Relaxed surfaces of Sr4IrO6 (R-3c)

Miller indices refer to the conventional cell with roughly a = 9.7 Å, c = 11.9 Å. A slab's termination, or an adsorbate's site, needn't be the most stable one. Unless it was free, the lattice is the bulk crystal's, which may come from another functional.

A (12-32) slab (8 Ir, 48 O and 32 Sr atoms, net moment 8 μB), relaxed in r2SCAN:
88
Lattice="9.7057 0 0 -0.0964 11.9079 0 0 0 26.6327" pbc="T T F"
Sr 7.186 3.369 7.4
O 8.261 5.399 7.92
O 9.366 2.577 7.96
O 5.238 2.323 8.181
O 1.46 4.825 8.198
Sr 0.241 7.071 8.153
Sr 2.066 2.2 8.345
O 0.772 11.768 8.669
Sr 5.607 0.114 8.793
O 7.78 11.029 8.811
Ir 9.509 4.195 9.102
Ir 9.421 10.121 9.121
O 1.527 8.896 9.35
O 8.419 8.417 9.627
Sr 3.945 8.118 9.768
O 7.806 3.574 10.004
O 4.719 5.68 9.993
Sr 7.182 6.192 9.965
Sr 8.917 1.211 10.064
O 1.018 3.05 10.388
Sr 2.357 5.115 10.415
O -0.037 5.799 10.408
Sr 2.258 11.028 10.356
O 3.672 1.204 10.477
O 4.601 10.351 10.465
Sr 5.42 3.126 10.6
O 6.494 0.711 10.929
O -0.047 10.459 11.069
Sr 7.065 9.904 11.195
O 5.743 7.804 11.507
Sr 0.486 7.973 11.608
O 2.916 7.185 11.72
Ir 4.743 0.109 11.81
Ir 4.695 6.112 11.99
O 6.463 5.041 12.22
Sr 8.926 4.189 12.347
O 3.613 4.457 12.44
Sr 2.327 2.195 12.503
O 9.551 1.496 12.672
O 2.929 11.396 12.71
O 4.803 1.751 13.069
Sr 3.985 9.07 13.148
Sr 7.168 1.107 13.206
O 5.726 10.942 13.18
Sr 7.101 7.073 13.426
O 8.447 9.145 13.453
Sr 0.482 11.018 13.484
O 9.466 6.428 13.563
O 1.538 8.692 13.923
O 4.718 6.683 13.961
Sr 2.236 5.985 14.129
O 0.951 3.723 14.193
Sr 5.343 3.99 14.286
O 7.806 3.139 14.413
Ir 9.574 2.067 14.643
Ir 9.526 8.071 14.822
O 1.647 0.995 14.912
Sr 4.078 0.207 15.025
O 8.526 0.376 15.125
Sr 7.108 10.184 15.438
O 4.514 9.628 15.564
O 7.775 7.468 15.704
Sr 8.849 5.054 16.033
O 4.6 2.381 16.224
Sr 2.207 3.065 16.217
O 3.546 5.13 16.245
O 0.892 6.976 16.156
O 9.572 9.737 16.167
Sr 2.209 9.06 16.276
O 9.55 2.499 16.64
O 6.463 4.606 16.629
Sr 5.352 6.968 16.569
Sr 7.087 1.987 16.668
Sr 0.618 0.062 16.865
O 5.754 11.671 17.005
O 2.94 11.192 17.283
Ir 4.761 3.985 17.53
Ir 4.752 9.966 17.512
Sr 8.662 8.066 17.84
O 6.393 9.059 17.822
O 3.695 8.32 17.964
Sr 2.497 5.979 18.287
O 3.104 3.355 18.434
Sr 4.323 1.108 18.479
O 9.031 5.856 18.452
O 6.008 2.78 18.712
O 4.903 5.603 18.672
Sr 7.084 4.811 19.233

A (13-41) slab (10 Ir, 60 O and 40 Sr atoms, net moment 10 μB), relaxed in r2SCAN with the first 45 atoms held:
110
Lattice="9.7025 0 0 -4.7223 14.5972 0 0 0 28.1342" pbc="T T F"
O 0.23 6.235 11.811
Ir 0.191 8.281 11.767
O 5.128 9.891 11.844
O 4.003 12.549 12.027
Sr -0.428 12.877 12.04
Sr 4.34 1.958 12.115
O 3.256 4.308 12.087
O 8.746 1.728 12.3
Sr 2.589 6.649 12.368
Sr 2.643 10.335 12.431
Ir 5.024 5.053 12.917
O -1.512 8.284 12.875
O 1.857 1.822 12.959
Sr 2.682 14.368 13.403
Sr 7.459 3.456 13.466
O 1.302 8.377 13.534
O 6.791 5.797 13.747
Sr 5.708 8.147 13.719
Sr 5.754 11.825 13.794
O 1.323 12.153 13.807
O 4.92 0.214 13.99
O 0.115 3.87 14.024
Ir 0.155 1.824 14.067
O 5.092 3.435 14.144
O -4.528 14.376 14.111
O 3.967 6.093 14.327
Sr -0.464 6.421 14.34
Sr -0.418 10.099 14.415
O -1.501 12.449 14.388
O 3.988 9.869 14.6
Sr 2.554 0.193 14.668
Sr 2.608 3.878 14.732
O 8.155 1.827 15.176
Ir 0.266 13.193 15.217
O -2.901 9.962 15.259
Sr 2.647 7.911 15.703
O 1.267 1.921 15.834
Sr 2.701 11.597 15.767
Sr 5.672 1.691 16.019
O 2.034 13.938 16.047
Sr 5.718 5.369 16.094
O 1.287 5.697 16.107
O 0.162 8.355 16.291
O 5.06 12.011 16.324
Ir 5.099 9.965 16.367
O 3.543 0.147 7.968
O 6.349 0.504 8.439
Sr 2.207 2.187 8.477
Sr -2.333 12.822 8.935
O 2.171 4.529 9.164
Sr 0.437 6.126 9.231
O 5.995 10.503 9.272
Ir 4.777 0.259 9.417
Sr 0.871 10.238 9.484
O 0.197 12.753 9.463
O 5.071 13.164 9.483
O 4.532 2.201 9.565
O 0.362 1.801 9.749
Sr 2.701 13.29 9.665
O -1.225 4.606 9.815
Sr 7.682 2.358 9.943
Sr 4.368 4.599 9.914
Sr 4.293 8.701 9.929
O 3.163 10.88 9.913
O -0.814 8.207 9.955
O 3.218 0.079 10.626
O 1.949 8.304 10.638
Ir 5.025 11.562 10.621
O 5.976 0.212 11.08
Sr -2.229 9.835 11.082
Sr 7.481 6.186 11.234
Sr 0.782 0.099 11.372
Sr 0.824 3.628 11.371
O -2.887 12.19 11.41
O 4.954 6.694 11.452
O 6.062 3.964 11.568
O 0.117 10.359 11.729
Sr 9.139 0.015 16.385
O 5.168 7.854 16.379
Sr -0.48 3.627 16.687
O -1.55 6.007 16.687
O -0.903 14.26 16.704
O 0.336 11.558 16.758
Sr -2.155 11.976 16.847
O 3.993 3.383 17.01
Sr -2.196 8.362 16.995
Ir 0.24 6.679 17.51
O 6.833 3.507 17.633
O 3.29 10.016 17.612
Sr 2.802 1.451 18.085
O 2.109 7.389 18.22
O 6.208 9.999 18.183
Sr 0.944 13.658 18.171
Sr 0.923 9.505 18.251
Sr 2.556 5.027 18.404
O -0.072 1.61 18.549
O 0.192 5.004 18.62
O 5.072 5.555 18.593
Sr 4.416 7.968 18.606
O 5.383 1.406 18.65
Ir 5.188 3.519 18.737
Sr 4.683 11.618 18.783
O -0.776 7.744 18.871
Sr 7.634 5.564 19.223
O -3.185 13.527 19.227
Ir 4.962 14.51 19.266
O 3.279 13.736 19.584
O 3.605 3.24 19.684
Sr 7.37 1.859 19.872
O 6.373 3.825 20.314
